Relaxed structures: Nb5Te2

Biaxial strain was applied to Nb5Te2 in the (001) plane. Positive strain is tensile. The atoms and the rest of the lattice relaxed, so that the only stress is the imposed one.

Nb5Te2 (I4/mmm), -2% biaxial strain in the (001) plane, relaxed in r2SCAN+D3(BJ) (VASP):
{"group": "I4/mmm", "cell": {"a": 3.371, "c": 25.077}, "sites": [["Nb", "2a", 0, 0, 0], ["Nb", "4e", 0, 0, 0.1261], ["Nb", "4e", 0, 0, 0.4363], ["Te", "4e", 0, 0, 0.3129]]}

Nb5Te2 (I4/mmm), -2% biaxial strain in the (001) plane, relaxed in rev-vdW-DF2 (VASP):
{"group": "I4/mmm", "cell": {"a": 3.369, "c": 25.375}, "sites": [["Nb", "2a", 0, 0, 0], ["Nb", "4e", 0, 0, 0.1244], ["Nb", "4e", 0, 0, 0.4369], ["Te", "4e", 0, 0, 0.3128]]}

Nb5Te2 (I4/mmm), -1% biaxial strain in the (001) plane, relaxed in r2SCAN+D3(BJ) (VASP):
{"group": "I4/mmm", "cell": {"a": 3.405, "c": 24.813}, "sites": [["Nb", "2a", 0, 0, 0], ["Nb", "4e", 0, 0, 0.1265], ["Nb", "4e", 0, 0, 0.4363], ["Te", "4e", 0, 0, 0.313]]}

Nb5Te2 (I4/mmm), -1% biaxial strain in the (001) plane, relaxed in rev-vdW-DF2 (VASP):
{"group": "I4/mmm", "cell": {"a": 3.403, "c": 25.016}, "sites": [["Nb", "2a", 0, 0, 0], ["Nb", "4e", 0, 0, 0.1252], ["Nb", "4e", 0, 0, 0.4366], ["Te", "4e", 0, 0, 0.3128]]}

Nb5Te2 (I4/mmm), +1% biaxial strain in the (001) plane, relaxed in r2SCAN+D3(BJ) (VASP):
{"group": "I4/mmm", "cell": {"a": 3.474, "c": 24.442}, "sites": [["Nb", "2a", 0, 0, 0], ["Nb", "4e", 0, 0, 0.1267], ["Nb", "4e", 0, 0, 0.4363], ["Te", "4e", 0, 0, 0.3132]]}

Nb5Te2 (I4/mmm), +1% biaxial strain in the (001) plane, relaxed in rev-vdW-DF2 (VASP):
{"group": "I4/mmm", "cell": {"a": 3.472, "c": 24.559}, "sites": [["Nb", "2a", 0, 0, 0], ["Nb", "4e", 0, 0, 0.126], ["Nb", "4e", 0, 0, 0.4364], ["Te", "4e", 0, 0, 0.3128]]}

Nb5Te2 (I4/mmm), +2% biaxial strain in the (001) plane, relaxed in r2SCAN+D3(BJ) (VASP):
{"group": "I4/mmm", "cell": {"a": 3.509, "c": 24.295}, "sites": [["Nb", "2a", 0, 0, 0], ["Nb", "4e", 0, 0, 0.127], ["Nb", "4e", 0, 0, 0.4363], ["Te", "4e", 0, 0, 0.3133]]}

Nb5Te2 (I4/mmm), +2% biaxial strain in the (001) plane, relaxed in rev-vdW-DF2 (VASP):
{"group": "I4/mmm", "cell": {"a": 3.506, "c": 24.385}, "sites": [["Nb", "2a", 0, 0, 0], ["Nb", "4e", 0, 0, 0.1262], ["Nb", "4e", 0, 0, 0.4364], ["Te", "4e", 0, 0, 0.3129]]}

Nb5Te2 (I4/mmm), +2% biaxial strain in the (001) plane, other dimensions held, relaxed in r2SCAN+D3(BJ) (VASP):
{"group": "I4/mmm", "cell": {"a": 3.509, "c": 24.605}, "sites": [["Nb", "2a", 0, 0, 0], ["Nb", "4e", 0, 0, 0.1255], ["Nb", "4e", 0, 0, 0.4369], ["Te", "4e", 0, 0, 0.3151]]}

Nb5Te2 (I4/mmm), +2% biaxial strain in the (001) plane, other dimensions held, relaxed in rev-vdW-DF2 (VASP):
{"group": "I4/mmm", "cell": {"a": 3.506, "c": 24.753}, "sites": [["Nb", "2a", 0, 0, 0], ["Nb", "4e", 0, 0, 0.1245], ["Nb", "4e", 0, 0, 0.4372], ["Te", "4e", 0, 0, 0.315]]}
